Relaxed structures from a DFT study of the aqueous equilibrium [MoO3(C2H4NO2)(H2O)]⁻ ⇌ [MoO3(C2H4NO2)(OH)]²⁻ + H⁺; ligand, in any protonation state: glycinate

They can include metastable forms and fragments. Learned potentials proposed many of the starting structures.

A dissolved species (2 C, 5 H, 1 Mo, 1 N and 6 O atoms, charge -2, singlet), relaxed in B3LYP-D4 in a continuum of water:
15
pbc="F F F"
Mo 2.045 -0.307 -0.641
N 0.085 0.282 0.927
C -1.234 -0.35 0.823
C -2.116 0.213 -0.296
O -3.285 -0.243 -0.371
O -1.633 1.097 -1.067
H 0.52 -0.015 1.802
H -0.02 1.296 1.001
H -1.813 -0.263 1.759
H -1.102 -1.427 0.633
O 3.28 -0.576 -1.849
O 2.88 0.5 0.671
O 1.516 -1.909 -0.181
O 0.904 0.765 -1.763
H -0.028 0.937 -1.446

A dissolved species (2 C, 5 H, 1 Mo, 1 N and 6 O atoms, charge -2, singlet), relaxed in B3LYP-D4 in a continuum of water:
15
pbc="F F F"
Mo 1.733 -1.302 0.004
N 0.348 0.847 -0.311
C -0.817 1.183 0.512
C -2.101 0.445 0.12
O -2.044 -0.44 -0.785
O -3.148 0.778 0.731
H 1.094 1.513 -0.105
H 0.126 0.981 -1.3
H -1.05 2.262 0.485
H -0.599 0.935 1.563
O 1.631 -0.754 1.662
O 0.133 -1.947 -0.852
O 2.823 -0.309 -0.943
O 2.526 -2.857 0.093
H -0.656 -1.334 -0.874

A dissolved species (2 C, 5 H, 1 Mo, 1 N and 6 O atoms, charge -2, singlet), relaxed in B3LYP-D4 in a continuum of water:
15
pbc="F F F"
Mo -0.47 0.211 1.804
N 0.668 0.135 -0.243
C -0.103 -0.22 -1.437
C 0.673 -0.207 -2.765
O 1.888 0.124 -2.755
O 0.009 -0.536 -3.789
H 1.101 1.052 -0.378
H 1.448 -0.518 -0.134
H -0.952 0.475 -1.533
H -0.531 -1.225 -1.299
O 1.131 0.616 2.399
O -1.411 1.441 0.982
O -0.781 -1.48 1.454
O -1.479 0.365 3.494
H -1.189 -0.233 4.2

A dissolved species with 12 outer waters (2 C, 29 H, 1 Mo, 1 N and 18 O atoms, charge -2, singlet), relaxed in B3LYP-D4 in a continuum of water:
51
pbc="F F F"
Mo 0.874 -1.097 -0.625
N -0.381 0.469 0.985
C -1.797 0.248 1.281
C -2.726 0.486 0.099
O -3.905 0.06 0.196
O -2.28 1.131 -0.902
H 0.15 0.323 1.845
H -0.218 1.443 0.725
H -2.163 0.908 2.09
H -1.936 -0.784 1.628
O 1.704 -1.987 -1.873
O 2.181 -0.59 0.456
O -0.182 -2.254 0.124
O 0.084 0.209 -1.802
H -0.769 0.606 -1.481
O -2.026 -3.529 1.815
H -2.849 -2.991 1.807
H -1.402 -3.052 1.228
O 2.117 -0.243 3.228
H 2.181 -0.445 2.269
H 1.981 0.729 3.246
O -4.412 -2.032 1.862
H -5.137 -2.522 1.445
H -4.257 -1.252 1.271
O 2.79 2.14 0.494
H 2.636 1.17 0.481
H 2.257 2.463 -0.273
O 4.644 -5.218 -1.277
H 4.575 -4.258 -1.508
H 5.481 -5.505 -1.67
O 4.856 -1.067 0.409
H 5.282 -0.211 0.252
H 3.89 -0.86 0.466
O -1.171 3.647 -0.552
H -1.612 2.773 -0.658
H -1.704 4.263 -1.075
O 1.221 2.787 -1.686
H 0.937 1.858 -1.834
H 0.411 3.206 -1.315
O 1.716 2.565 2.959
H 0.76 2.693 2.864
H 2.058 2.501 2.03
O 4.402 -2.556 -1.903
H 3.436 -2.372 -1.968
H 4.678 -2.033 -1.115
O -3.599 1.851 -3.175
H -3.125 1.603 -2.342
H -3.647 2.819 -3.154
O -5.731 0.531 -1.832
H -5.161 1.034 -2.45
H -5.112 0.343 -1.088

A dissolved species with 12 outer waters (2 C, 29 H, 1 Mo, 1 N and 18 O atoms, charge -2, singlet), relaxed in B3LYP-D4 in a continuum of water:
51
pbc="F F F"
Mo 1.699 -0.903 -0.071
N -0.393 -0.169 1.227
C -1.68 -0.864 1.16
C -2.515 -0.499 -0.064
O -3.735 -0.819 -0.043
O -1.957 0.094 -1.033
H -0.011 -0.3 2.164
H -0.542 0.841 1.129
H -2.303 -0.671 2.049
H -1.509 -1.953 1.126
O 3.05 -1.328 -1.114
O 2.376 0.25 1.063
O 1.262 -2.409 0.712
O 0.592 -0.21 -1.447
H -0.38 -0.047 -1.248
O 3.696 -3.71 -2.253
H 3.505 -2.815 -1.876
H 4.655 -3.819 -2.161
O 2.04 -0.177 3.815
H 2.206 0.036 2.872
H 1.575 -1.041 3.771
O -3.116 2.029 -2.606
H -2.842 2.839 -2.118
H -2.696 1.295 -2.099
O -4.942 -1.994 2.099
H -5.773 -2.336 1.74
H -4.488 -1.574 1.325
O 0.683 -2.618 3.378
H 0.881 -2.613 2.41
H 1.142 -3.399 3.722
O 1.792 2.902 0.447
H 2.033 1.988 0.718
H 1.953 2.911 -0.528
O -5.435 0.784 -1.562
H -4.76 1.348 -1.998
H -4.88 0.164 -1.034
O 2.25 2.785 -2.273
H 2.648 3.588 -2.641
H 2.941 2.084 -2.378
O 4.123 0.783 -2.509
H 3.777 0.009 -2.003
H 4.939 1.033 -2.05
O -2.214 4.229 -1.141
H -2.931 4.733 -0.727
H -1.736 3.798 -0.387
O -0.871 2.943 0.871
H 0.113 2.97 0.719
H -1.004 3.358 1.736
O 2.194 -4.888 -0.164
H 1.833 -4.045 0.189
H 2.758 -4.593 -0.912
